Relaxed structures from a DFT study of randomly placed B atoms on N sites in Ta2N (P-3m1); 3.0 per 100 lattice sites, or 9% of the N sites

They can include metastable forms, forms that only their symmetry keeps from distorting, and reference structures, such as a clean host or a free molecule. Many lattices were held, and may come from another functional. Learned potentials proposed many of the starting structures, and made any amorphous part.

A periodic cell (6 B, 60 N and 132 Ta atoms), relaxed in PBEsol with the lattice free:
198
Lattice="6.1756 -5.3362 9.6478 9.2564 10.6915 0.0143 -7.7186 8.0363 9.6665" pbc="T T T"
Ta 0.008 1.779 1.205
Ta 4.636 4.448 1.232
Ta 6.171 7.118 1.216
Ta 7.74 9.778 1.22
Ta 1.585 0.92 3.59
Ta 4.653 0.903 3.608
Ta 0.039 3.593 3.593
Ta 3.111 3.587 3.609
Ta 6.177 3.562 3.608
Ta 4.632 6.238 3.608
Ta 7.722 6.195 3.589
Ta 1.549 6.259 3.612
Ta 3.067 8.918 3.621
Ta 6.149 8.888 3.578
Ta 9.299 8.888 3.578
Ta 7.714 11.589 3.553
N 3.091 0.001 4.831
B -1.54 2.693 4.837
N 1.544 2.677 4.836
N 4.635 2.678 4.835
N 7.72 2.674 4.836
N 9.254 5.349 4.834
N -0.005 5.352 4.836
N 3.087 5.352 4.835
N 6.178 5.352 4.837
N 1.534 8.027 4.837
N 4.63 8.026 4.838
B 7.717 8.012 4.841
N 10.804 8.021 4.836
N 3.079 10.709 4.841
B 6.16 10.697 4.849
B 9.272 10.694 4.846
B 4.612 13.388 4.851
Ta 1.583 -0.915 6.076
Ta 4.652 -0.899 6.056
Ta 0.036 1.808 6.103
Ta 3.101 1.774 6.058
Ta 6.18 1.775 6.058
Ta 4.625 4.443 6.058
Ta -1.553 4.508 6.082
Ta 1.54 4.466 6.061
Ta 7.716 4.453 6.061
Ta -0.007 7.143 6.063
Ta 3.062 7.116 6.063
Ta 6.14 7.112 6.08
Ta 9.281 7.113 6.079
Ta 12.368 7.116 6.052
Ta 1.513 9.796 6.064
Ta 4.585 9.788 6.083
Ta 7.716 9.803 6.148
Ta 3.043 12.471 6.087
Ta 4.614 15.195 6.095
Ta 6.163 12.492 6.154
Ta 3.101 -1.773 8.431
Ta 6.192 -1.753 8.424
Ta 1.552 0.905 8.445
Ta 4.635 0.911 8.429
Ta 7.721 0.914 8.431
Ta 12.349 3.541 8.404
Ta 3.082 3.58 8.435
Ta 6.17 3.583 8.434
Ta 9.261 3.579 8.425
Ta -4.623 6.265 8.446
Ta -1.543 6.27 8.447
Ta 1.535 6.256 8.439
Ta 4.613 6.251 8.446
Ta 7.701 6.252 8.444
Ta 10.786 6.254 8.41
Ta 13.922 6.258 8.412
Ta -3.082 8.942 8.439
Ta -0.005 8.93 8.441
Ta 3.07 8.923 8.448
Ta -1.545 11.602 8.44
Ta 1.532 11.592 8.448
Ta 0.004 14.256 8.44
Ta -3.086 3.59 8.464
Ta 0.001 3.589 8.452
Ta 6.156 8.925 8.466
Ta 9.254 8.928 8.465
Ta 4.615 11.597 8.473
Ta 7.711 11.602 8.495
Ta 3.089 14.271 8.455
N 4.642 -2.666 9.638
N 7.734 -2.655 9.646
N 10.803 2.684 9.649
B 12.347 5.349 9.641
N 3.096 0.013 9.653
N 6.181 0.015 9.652
N 9.272 0.016 9.654
N -1.543 2.703 9.678
N 1.545 2.686 9.666
N 4.627 2.683 9.658
N 7.717 2.688 9.657
N -3.085 5.375 9.674
N -0.005 5.365 9.667
N 3.077 5.354 9.663
N 6.166 5.356 9.664
N 9.259 5.356 9.656
N -4.62 8.046 9.665
N -1.547 8.039 9.668
N 1.533 8.027 9.669
N 4.61 8.027 9.673
N 7.7 8.029 9.674
N 10.806 8.024 9.658
N -3.081 10.715 9.669
N -0.007 10.694 9.67
N 3.066 10.697 9.677
N 6.15 10.706 9.688
N 9.26 10.706 9.683
N -1.545 13.374 9.668
N 1.536 13.37 9.67
N 4.618 13.384 9.687
N -0.003 16.046 9.659
N 3.09 16.053 9.673
Ta 4.644 -0.873 10.866
Ta 7.732 -0.882 10.869
Ta -0.003 1.8 10.892
Ta 3.086 1.789 10.889
Ta 6.174 1.788 10.883
Ta 9.256 1.781 10.879
Ta 10.773 4.447 10.881
Ta -1.546 4.474 10.898
Ta 1.54 4.464 10.89
Ta 4.623 4.456 10.886
Ta 7.701 4.46 10.887
Ta -6.158 7.144 10.876
Ta -3.086 7.144 10.9
Ta -0.004 7.134 10.896
Ta 3.077 7.127 10.895
Ta 6.159 7.131 10.891
Ta 9.249 7.139 10.877
Ta 12.344 7.162 10.874
Ta -4.62 9.821 10.887
Ta -1.546 9.803 10.897
Ta 1.533 9.8 10.901
Ta 4.612 9.805 10.901
Ta 7.695 9.815 10.888
Ta 10.793 9.823 10.886
Ta -0.01 12.469 10.887
Ta 3.074 12.481 10.901
Ta 6.16 12.491 10.902
Ta 1.544 15.145 10.883
Ta 4.621 15.163 10.909
Ta 3.084 -1.718 13.223
Ta 10.762 6.257 13.232
Ta 9.216 8.958 13.248
Ta 1.536 0.924 13.258
Ta 4.64 0.925 13.261
Ta 0.003 3.59 13.262
Ta 3.086 3.595 13.258
Ta 6.166 3.594 13.259
Ta -4.608 6.265 13.267
Ta -1.535 6.265 13.268
Ta 1.541 6.267 13.265
Ta 4.622 6.267 13.261
Ta 7.699 6.271 13.26
Ta 0.001 8.938 13.271
Ta 3.08 8.933 13.265
Ta 6.153 8.939 13.264
Ta 1.546 11.59 13.27
Ta 4.627 11.604 13.268
Ta 7.704 11.615 13.27
Ta 3.094 14.263 13.276
Ta 6.176 14.28 13.277
N 3.084 0.024 14.483
N -1.537 2.695 14.482
N 1.544 2.699 14.484
N 4.625 2.697 14.484
N -3.076 5.366 14.488
N 0.009 5.37 14.489
N 3.085 5.367 14.486
N 6.167 5.367 14.485
N -1.538 8.038 14.498
N 1.543 8.04 14.495
N 4.623 8.036 14.49
N 7.711 8.045 14.492
N 3.081 10.706 14.495
N 6.167 10.711 14.494
N 9.253 10.715 14.498
N 4.632 13.382 14.495
Ta -0.008 1.813 15.713
Ta 3.081 1.824 15.712
Ta -1.528 4.475 15.709
Ta 1.546 4.473 15.717
Ta 4.623 4.471 15.715
Ta 0.007 7.141 15.722
Ta 3.083 7.137 15.716
Ta 6.154 7.142 15.714
Ta 1.541 9.812 15.724
Ta 4.625 9.811 15.711
Ta 7.707 9.82 15.722
Ta 3.088 12.481 15.709
Ta 6.173 12.49 15.715
Ta 0.02 3.603 18.087
Ta 1.552 6.278 18.088
Ta 3.084 8.931 18.091
Ta 7.724 11.608 18.094
N -1.536 2.698 19.3

A periodic cell (6 B, 60 N and 132 Ta atoms), relaxed in PBEsol with the lattice free:
198
Lattice="10.8013 8.011 0.0046 -4.6332 8.0228 9.6602 7.7243 -8.0169 9.6558" pbc="T T T"
Ta 3.07 1.751 1.246
Ta 7.714 4.445 1.233
Ta 9.26 7.117 1.234
Ta 4.639 4.469 1.252
Ta 3.084 -1.778 3.6
Ta 1.536 0.887 3.608
Ta 4.629 0.89 3.611
Ta 7.723 0.886 3.611
Ta -0.006 3.548 3.611
Ta 3.091 3.548 3.619
Ta 6.175 3.562 3.618
Ta 9.249 3.561 3.602
Ta 4.629 6.229 3.611
Ta 7.713 6.231 3.605
Ta 10.792 6.237 3.607
Ta 9.255 8.9 3.604
N 4.628 -2.672 4.823
N 3.082 0.001 4.831
N 6.173 -0.004 4.828
N 1.542 2.666 4.834
N 4.63 2.668 4.836
N 7.724 2.667 4.83
N 10.812 2.673 4.83
N 0 5.344 4.832
N 3.08 5.349 4.835
N 6.173 5.347 4.832
N 9.262 5.34 4.831
N 12.354 5.341 4.833
N 4.626 8.018 4.835
N 7.714 8.011 4.836
N 10.797 8.008 4.833
N 9.255 10.679 4.835
Ta 6.173 -3.566 6.044
Ta 4.633 -0.88 6.049
Ta 7.721 -0.897 6.041
Ta 6.179 1.777 6.048
Ta 4.633 4.444 6.048
Ta 7.723 4.45 6.05
Ta 0.002 1.777 6.057
Ta 3.087 1.78 6.06
Ta 9.259 1.777 6.051
Ta 12.332 1.774 6.079
Ta -1.552 4.441 6.057
Ta 1.542 4.449 6.057
Ta 10.815 4.453 6.054
Ta 13.897 4.479 6.079
Ta -0.031 7.097 6.069
Ta 3.105 7.113 6.08
Ta 6.191 7.111 6.063
Ta 9.263 7.117 6.061
Ta 12.342 7.129 6.062
Ta 4.648 9.78 6.08
Ta 7.725 9.791 6.063
Ta 7.711 -4.482 8.405
Ta 3.078 -1.762 8.437
Ta 6.148 -1.771 8.411
Ta 9.283 -1.775 8.409
Ta 12.367 -1.783 8.43
Ta 1.537 0.9 8.431
Ta 4.622 0.91 8.429
Ta 7.713 0.867 8.413
Ta 10.808 0.898 8.442
Ta 13.897 0.894 8.442
Ta 16.986 0.875 8.443
Ta -0.006 3.567 8.429
Ta 3.073 3.571 8.43
Ta 6.15 3.581 8.411
Ta 9.279 3.581 8.413
Ta 12.359 3.569 8.444
Ta 15.44 3.566 8.442
Ta -1.559 6.221 8.44
Ta 1.542 6.229 8.441
Ta 4.628 6.245 8.443
Ta 7.718 6.235 8.431
Ta 10.807 6.246 8.433
Ta -0.009 8.879 8.432
Ta 6.177 8.903 8.442
Ta 9.257 8.908 8.437
Ta 4.634 11.582 8.447
Ta 7.706 11.574 8.434
Ta 6.165 14.248 8.433
Ta 3.081 8.911 8.458
N 9.267 -5.353 9.653
N 6.187 -5.338 9.657
N 4.645 -2.66 9.658
B 7.719 -2.676 9.654
N 10.809 -2.685 9.654
N 13.892 -2.677 9.663
N 3.088 0.012 9.659
N 6.176 0.006 9.656
N 9.255 -0.006 9.65
N 12.356 -0.006 9.658
N 15.441 -0.001 9.664
N 1.544 2.681 9.655
N 4.632 2.681 9.657
B 7.713 2.678 9.653
N 10.799 2.675 9.656
N 13.9 2.677 9.663
N -0.003 5.346 9.66
N 3.089 5.35 9.662
N 6.178 5.344 9.659
N 9.257 5.338 9.66
N 12.348 5.351 9.663
N -1.548 8.018 9.665
N 1.537 8.017 9.67
N 4.636 8.017 9.667
N 7.719 8.011 9.66
N 10.802 8.013 9.663
B -0.005 10.689 9.665
N 3.082 10.691 9.673
N 6.169 10.686 9.664
N 9.258 10.688 9.657
N 4.623 13.363 9.669
N 7.706 13.355 9.661
N 6.172 16.025 9.666
Ta 7.715 -6.243 10.883
Ta 6.161 -3.576 10.903
Ta 9.288 -3.594 10.89
Ta 4.632 -0.891 10.887
Ta 7.721 -0.867 10.892
Ta 10.807 -0.901 10.869
Ta 13.901 -0.885 10.89
Ta 3.075 1.786 10.884
Ta 6.142 1.785 10.896
Ta 9.284 1.78 10.885
Ta 12.364 1.781 10.872
Ta 15.437 1.771 10.887
Ta -1.542 4.452 10.877
Ta 1.548 4.459 10.881
Ta 4.632 4.457 10.889
Ta 7.712 4.482 10.901
Ta 10.804 4.453 10.882
Ta 13.891 4.46 10.878
Ta -3.096 7.113 10.887
Ta -0.001 7.124 10.891
Ta 3.097 7.12 10.888
Ta 6.175 7.135 10.892
Ta 9.267 7.128 10.882
Ta 12.348 7.128 10.893
Ta 1.563 9.783 10.909
Ta 4.643 9.798 10.894
Ta 7.72 9.795 10.881
Ta 10.805 9.797 10.881
Ta 6.167 12.469 10.885
Ta 9.262 -1.816 13.248
Ta 10.84 0.873 13.226
Ta 0.019 3.587 13.241
Ta 12.377 3.578 13.243
Ta 9.261 8.894 13.246
Ta 7.692 11.601 13.249
Ta 6.179 -1.78 13.263
Ta 1.539 0.903 13.259
Ta 4.618 0.89 13.264
Ta 7.702 0.912 13.26
Ta 13.906 0.89 13.262
Ta 3.092 3.573 13.26
Ta 6.157 3.578 13.27
Ta 9.247 3.577 13.254
Ta 15.441 3.556 13.269
Ta 4.629 6.245 13.261
Ta 7.711 6.248 13.275
Ta 10.81 6.232 13.263
Ta 13.897 6.239 13.265
Ta 1.544 6.253 13.259
Ta 6.177 8.919 13.263
N 4.635 -2.673 14.485
N 3.089 -0.001 14.485
N 6.178 -0.002 14.486
B 9.266 -0.005 14.491
N 1.538 2.678 14.484
N 4.628 2.672 14.485
N 7.724 2.676 14.491
B 10.813 2.673 14.492
N 13.886 2.665 14.492
N 3.081 5.35 14.482
N 9.269 5.349 14.491
N 12.348 5.339 14.489
N 6.178 5.356 14.489
N 4.638 8.021 14.487
N 7.726 8.035 14.494
N 10.801 8.026 14.491
B 9.261 10.697 14.493
Ta 4.626 -0.899 15.715
Ta 3.097 1.781 15.707
Ta 6.168 1.776 15.707
Ta 13.894 4.444 15.718
Ta 4.627 4.46 15.695
Ta 7.721 4.465 15.708
Ta 10.816 4.491 15.728
Ta 6.174 7.128 15.712
Ta 9.26 7.143 15.722
Ta 12.36 7.128 15.716
Ta 10.827 9.789 15.738
Ta 9.241 1.795 15.755
Ta 4.64 0.882 18.088
Ta 6.154 3.575 18.071
Ta 9.287 3.58 18.089
Ta 10.815 6.253 18.101

A periodic cell (6 B, 60 N and 132 Ta atoms), relaxed in PBEsol with the lattice free:
198
Lattice="-6.1614 5.3503 9.6489 -10.8082 -8.0139 -4.8464 3.1058 -10.6866 9.6567" pbc="T T T"
Ta -12.339 -7.123 -1.252
Ta -10.796 -9.794 -1.239
Ta -9.259 -7.12 -1.24
Ta -7.719 -4.463 -1.233
Ta -4.619 -4.461 -1.226
N -9.259 -10.688 -0.012
N -10.807 -8.014 -0.018
N -7.716 -8.011 -0.016
N -12.348 -5.343 -0.026
N -9.263 -5.342 -0.021
N -6.172 -5.345 -0.01
N -4.628 -2.664 -0.002
N -0.005 -0.005 0
Ta -7.736 -11.57 1.212
Ta -9.266 -8.906 1.203
Ta -6.181 -8.902 1.217
Ta -10.81 -6.233 1.202
Ta -7.723 -6.233 1.204
Ta -4.642 -6.225 1.22
Ta -9.268 -3.572 1.203
Ta -6.173 -3.556 1.21
Ta -3.091 -3.571 1.222
Ta -4.612 -0.899 1.24
Ta -1.539 -0.895 1.227
Ta -7.701 -15.136 3.595
Ta -9.243 -12.465 3.58
Ta -6.172 -12.462 3.602
Ta -10.786 -9.801 3.581
Ta -7.697 -9.8 3.581
Ta -4.619 -9.782 3.602
Ta -12.329 -7.116 3.578
Ta -9.243 -7.147 3.566
Ta -6.158 -7.116 3.584
Ta -3.072 -7.115 3.6
Ta -1.532 -4.451 3.604
Ta -13.867 -4.432 3.559
Ta -10.803 -4.438 3.563
Ta -7.679 -4.436 3.568
Ta -4.605 -4.445 3.591
Ta -9.244 -1.792 3.593
Ta -6.15 -1.772 3.601
Ta -3.063 -1.784 3.599
Ta -4.614 0.889 3.606
N -6.163 -16.025 4.817
N -7.708 -13.355 4.817
N -4.616 -13.358 4.819
N -12.332 -10.679 4.801
N -9.244 -10.687 4.808
N -6.168 -10.678 4.818
N -3.075 -10.688 4.82
N -13.881 -8.003 4.804
N -10.789 -8.008 4.804
N -7.706 -8.005 4.81
N -4.623 -8.005 4.819
N -1.53 -8.006 4.822
N -12.342 -5.339 4.806
B -9.248 -5.34 4.808
N -6.163 -5.34 4.814
N -3.081 -5.339 4.824
N 0.004 -5.346 4.831
N -13.89 -2.67 4.808
N -10.794 -2.674 4.811
N -7.708 -2.672 4.817
N -4.614 -2.672 4.823
N -1.533 -2.669 4.829
N -9.257 0.007 4.818
N -6.164 -0.003 4.823
N -3.071 -0.003 4.824
Ta -7.718 -16.909 6.038
Ta -9.255 -14.247 6.039
Ta -6.178 -14.247 6.045
Ta -10.796 -11.575 6.025
Ta -7.713 -11.574 6.041
Ta -4.623 -11.577 6.037
Ta -12.34 -8.915 6.025
Ta -9.249 -8.902 6.028
Ta -6.167 -8.907 6.039
Ta -3.084 -8.892 6.038
Ta 0.004 -8.891 6.044
Ta -10.811 -6.246 6.046
Ta -12.35 -3.559 6.029
Ta -6.165 -3.56 6.04
Ta -15.436 -3.53 6.049
Ta -9.256 -3.533 6.049
Ta -13.897 -0.883 6.032
Ta -10.804 -0.878 6.041
Ta -7.701 -0.887 6.046
Ta -4.621 -0.896 6.044
Ta -6.159 1.783 6.036
Ta -3.085 1.78 6.043
Ta -1.539 -11.552 6.058
Ta -13.874 -6.244 6.053
Ta -7.684 -6.24 6.051
Ta -4.615 -6.231 6.051
Ta -1.539 -6.23 6.056
Ta 1.547 -6.234 6.058
Ta -3.081 -3.561 6.052
Ta -0.003 -3.564 6.054
Ta -1.541 -0.891 6.059
Ta -10.774 -15.145 8.406
Ta -7.695 -15.136 8.411
Ta -12.321 -12.484 8.387
Ta -9.238 -12.467 8.408
Ta -6.146 -12.469 8.412
Ta -3.063 -12.489 8.41
Ta 0.011 -12.464 8.433
Ta -13.893 -9.774 8.387
Ta -10.763 -9.789 8.391
Ta -7.689 -9.799 8.414
Ta -4.624 -9.78 8.4
Ta -1.502 -9.774 8.412
Ta 1.563 -9.788 8.434
Ta -15.423 -7.11 8.416
Ta -12.325 -7.123 8.42
Ta -9.232 -7.138 8.404
Ta -6.15 -7.111 8.425
Ta -3.06 -7.122 8.422
Ta 0.031 -7.112 8.425
Ta -13.881 -4.442 8.417
Ta -10.811 -4.43 8.403
Ta -7.673 -4.432 8.408
Ta -4.595 -4.446 8.419
Ta -1.52 -4.449 8.425
Ta -12.336 -1.765 8.406
Ta -9.242 -1.77 8.421
Ta -6.151 -1.778 8.419
Ta -3.061 -1.784 8.425
Ta -7.689 0.898 8.425
Ta -4.607 0.87 8.405
Ta -6.182 3.581 8.4
N -7.696 -13.357 9.636
N -4.607 -13.351 9.645
N -10.788 -13.347 9.633
B -12.33 -10.68 9.635
N -9.245 -10.687 9.637
N -6.149 -10.687 9.641
N -13.872 -8.015 9.636
N -10.788 -8.01 9.638
N -7.699 -8.008 9.641
N -4.601 -8.016 9.644
N -12.332 -5.334 9.639
B -9.246 -5.332 9.644
N -6.155 -5.336 9.646
N -3.067 -5.338 9.646
N -10.791 -2.664 9.641
N -7.702 -2.665 9.647
N -4.616 -2.666 9.647
N -9.247 0.009 9.644
N -6.157 0.008 9.648
N -7.697 2.681 9.646
B -4.619 2.677 9.649
B -3.069 -10.684 9.652
N 0.012 -10.684 9.656
N -1.527 -8.017 9.653
N 1.554 -8.015 9.659
N 0.018 -5.344 9.652
Ta -9.243 -14.253 10.85
Ta -10.767 -11.586 10.883
Ta -7.703 -11.586 10.861
Ta -4.636 -11.59 10.894
Ta -12.341 -8.881 10.883
Ta -9.251 -8.9 10.858
Ta -6.149 -8.911 10.861
Ta -3.074 -8.878 10.898
Ta 0.007 -8.908 10.884
Ta -10.818 -6.226 10.879
Ta -7.681 -6.24 10.88
Ta -4.603 -6.218 10.868
Ta -1.524 -6.227 10.872
Ta -6.162 -3.557 10.876
Ta -3.075 -3.555 10.868
Ta -9.252 -3.527 10.888
Ta -7.71 -0.882 10.874
Ta -4.625 -0.882 10.871
Ta -6.185 1.775 10.893
Ta -12.321 -12.459 13.243
Ta -9.231 -12.459 13.246
Ta -10.775 -9.784 13.246
Ta -7.682 -9.817 13.223
Ta -9.255 -7.105 13.23
Ta -6.117 -7.109 13.234
Ta -4.593 -4.433 13.246
Ta -6.16 -1.767 13.244
Ta -4.599 -9.793 13.259
Ta -3.048 -7.123 13.259
Ta -7.687 -4.446 13.253
N -9.231 -10.681 14.467
B -7.69 -8.012 14.469
N -4.609 -8.007 14.477
N -1.515 -8.011 14.477
N -6.151 -5.338 14.472
N -3.064 -5.327 14.475
N -4.603 -2.662 14.474
Ta -9.261 -8.916 15.706
Ta -6.13 -8.913 15.72
Ta -4.624 -6.232 15.697
Ta -1.526 -6.225 15.696
Ta -3.088 -3.569 15.723
